Relaxed structures: Ag(111) on C-ended Ti3AlC(001) (antiperovskite structure)

The metal film is strained to fit the substrate, and the learned potential PET-MAD placed it. DFT then relaxed the substrate's upper half and the film's two nearest planes, with the rest of the film rigid.

The substrate's slab alone (10 Al, 10 C and 30 Ti atoms), relaxed in r2SCAN+rVV10:
50
Lattice="4.1604 4.1604 0 -8.3208 12.4811 0 0 0 26.8565" pbc="T T F"
Ti 2.08 2.08 5.5
Ti -2.081 6.241 5.5
Ti 2.08 6.24 5.5
Ti -6.241 10.401 5.5
Ti -2.081 10.401 5.5
Al 0 0 5.611
Al 0 4.16 5.611
Al -4.16 8.321 5.611
Al 0 8.321 5.611
Al -4.16 12.481 5.611
Ti 0 2.08 7.549
C 2.08 2.08 7.549
Ti -2.08 4.16 7.549
Ti 2.08 4.16 7.549
Ti -4.16 6.24 7.549
C -2.08 6.241 7.549
Ti 0 6.24 7.549
C 2.08 6.24 7.549
Ti -2.08 8.321 7.549
C -6.241 10.401 7.549
Ti -4.16 10.401 7.549
C -2.08 10.401 7.549
Ti -6.241 12.481 7.549
Ti -2.08 12.481 7.549
Ti -4.16 14.561 7.549
Ti 2.08 2.08 9.615
Al 0 4.16 9.636
Al 4.16 4.16 9.636
Ti -2.08 6.24 9.615
Ti 2.08 6.24 9.615
Al -4.161 8.32 9.636
Al -0.001 8.32 9.636
Ti -6.241 10.401 9.615
Ti -2.081 10.401 9.615
Al -4.161 12.481 9.636
Ti -0.001 2.08 11.552
Ti -2.081 4.16 11.551
Ti 2.08 4.16 11.551
Ti -0.001 6.24 11.552
Ti -2.081 8.32 11.551
Ti -4.161 10.401 11.552
Ti -0.001 10.401 11.552
Ti -6.241 12.481 11.551
Ti -2.081 12.481 11.551
Ti -4.161 14.561 11.552
C 2.079 2.08 11.861
C -2.081 6.24 11.861
C 2.079 6.24 11.861
C -6.241 10.401 11.861
C -2.081 10.401 11.861

The strained film alone (48 Ag atoms), relaxed in r2SCAN+rVV10:
48
Lattice="4.1604 4.1604 0 -8.3208 12.4811 0 0 0 26.8565" pbc="T T F"
Ag -0.518 1.637 14.126
Ag 1.562 3.717 14.126
Ag -1.212 4.41 14.126
Ag 0.869 6.49 14.126
Ag -1.905 7.184 14.126
Ag -4.678 7.877 14.126
Ag 0.175 9.264 14.126
Ag -2.598 9.958 14.126
Ag -5.372 10.651 14.126
Ag -3.292 12.731 14.126
Ag -6.065 13.424 14.126
Ag -3.985 15.505 14.126
Ag -0.021 3.217 16.465
Ag 2.06 5.297 16.465
Ag -0.714 5.99 16.465
Ag -3.488 6.684 16.465
Ag 1.366 8.071 16.465
Ag -1.407 8.764 16.465
Ag -4.181 9.457 16.465
Ag -2.101 11.538 16.465
Ag -4.874 12.231 16.465
Ag -7.648 12.924 16.465
Ag -2.794 14.311 16.465
Ag -5.568 15.005 16.465
Ag 1.166 2.028 18.777
Ag -1.608 2.722 18.777
Ag 3.246 4.109 18.777
Ag 0.473 4.802 18.777
Ag -2.301 5.495 18.777
Ag -0.221 7.576 18.777
Ag -2.994 8.269 18.777
Ag -5.768 8.962 18.777
Ag -0.914 10.349 18.777
Ag -3.688 11.043 18.777
Ag -6.461 11.736 18.777
Ag -4.381 13.816 18.777
Ag -0.452 1.566 21.13
Ag 1.628 3.646 21.13
Ag -1.145 4.34 21.13
Ag 0.935 6.42 21.13
Ag -1.839 7.113 21.13
Ag -4.612 7.807 21.13
Ag 0.241 9.194 21.13
Ag -2.532 9.887 21.13
Ag -5.306 10.58 21.13
Ag -3.225 12.661 21.13
Ag -5.999 13.354 21.13
Ag -3.919 15.434 21.13
